Relaxed crystal structures

Ti2MnPdSb2 (R3m), relaxed in r2SCAN:
{"group": "R3m", "cell": {"a": 4.338, "c": 21.234}, "sites": [["Ti", "3a", 0, 0, 0], ["Ti", "3a", 0, 0, 0.4941], ["Mn", "3a", 0, 0, 0.1204], ["Pd", "3a", 0, 0, 0.6239], ["Sb", "3a", 0, 0, 0.2428], ["Sb", "3a", 0, 0, 0.7504]]}

Ti2Pd9Bi (P4/mmm), relaxed in r2SCAN:
{"group": "P4/mmm", "cell": {"a": 3.957, "c": 11.952}, "sites": [["Ti", "2g", 0, 0, 0.3391], ["Pd", "1c", 0.5, 0.5, 0], ["Pd", "2e", 0, 0.5, 0.5], ["Pd", "2h", 0.5, 0.5, 0.3405], ["Pd", "4i", 0, 0.5, 0.1838], ["Bi", "1a", 0, 0, 0]]}

TiPd2Be (P4/mmm), relaxed in r2SCAN:
{"group": "P4/mmm", "cell": {"a": 2.787, "c": 6.815}, "sites": [["Ti", "1a", 0, 0, 0], ["Pd", "2h", 0.5, 0.5, 0.2896], ["Be", "1b", 0, 0, 0.5]]}

Ti2Pd9Sb (P4/mmm), relaxed in r2SCAN:
{"group": "P4/mmm", "cell": {"a": 3.933, "c": 11.836}, "sites": [["Ti", "2g", 0, 0, 0.3368], ["Pd", "1c", 0.5, 0.5, 0], ["Pd", "2e", 0, 0.5, 0.5], ["Pd", "2h", 0.5, 0.5, 0.3379], ["Pd", "4i", 0, 0.5, 0.1776], ["Sb", "1a", 0, 0, 0]]}

Ti2Pd5Pt5 (C2/m), relaxed in r2SCAN:
{"group": "C2/m", "cell": {"a": 11.714, "b": 3.87, "c": 8.813, "beta": 115.87}, "sites": [["Ti", "4i", 0.0854, 0, 0.7558], ["Pd", "2a", 0, 0, 0], ["Pd", "4i", 0.1654, 0, 0.5007], ["Pd", "4i", 0.2558, 0, 0.2534], ["Pt", "2d", 0, 0.5, 0.5], ["Pt", "4i", 0.333, 0, 0.9984], ["Pt", "4i", 0.4226, 0, 0.748]]}

YTi2Pd9 (P4/mmm), relaxed in r2SCAN:
{"group": "P4/mmm", "cell": {"a": 3.966, "c": 11.852}, "sites": [["Y", "1a", 0, 0, 0], ["Ti", "2g", 0, 0, 0.3362], ["Pd", "1c", 0.5, 0.5, 0], ["Pd", "2e", 0, 0.5, 0.5], ["Pd", "2h", 0.5, 0.5, 0.3401], ["Pd", "4i", 0, 0.5, 0.1814]]}

Ti2FePd9 (P4/mmm), relaxed in r2SCAN:
{"group": "P4/mmm", "cell": {"a": 3.882, "c": 11.663}, "sites": [["Ti", "2g", 0, 0, 0.3292], ["Fe", "1a", 0, 0, 0], ["Pd", "1c", 0.5, 0.5, 0], ["Pd", "2e", 0, 0.5, 0.5], ["Pd", "2h", 0.5, 0.5, 0.334], ["Pd", "4i", 0, 0.5, 0.1678]]}

TiPd3Al (Cmcm), relaxed in r2SCAN:
{"group": "Cmcm", "cell": {"a": 4.479, "b": 14.829, "c": 4.47}, "sites": [["Ti", "4c", 0, 0.1447, 0.25], ["Pd", "4c", 0, 0.5588, 0.25], ["Pd", "4c", 0, 0.7497, 0.25], ["Pd", "4c", 0, 0.9424, 0.25], ["Al", "4c", 0, 0.3555, 0.25]]}

Ti3Pd (P4/mmm), relaxed in r2SCAN:
{"group": "P4/mmm", "cell": {"a": 4.424, "c": 3.345}, "sites": [["Ti", "1a", 0, 0, 0], ["Ti", "2e", 0, 0.5, 0.5], ["Pd", "1c", 0.5, 0.5, 0]]}

Ti3Pd (P4/mmm), no spin, relaxed in r2SCAN:
{"group": "P4/mmm", "cell": {"a": 4.529, "c": 3.118}, "sites": [["Ti", "1a", 0, 0, 0], ["Ti", "2e", 0, 0.5, 0.5], ["Pd", "1c", 0.5, 0.5, 0]]}
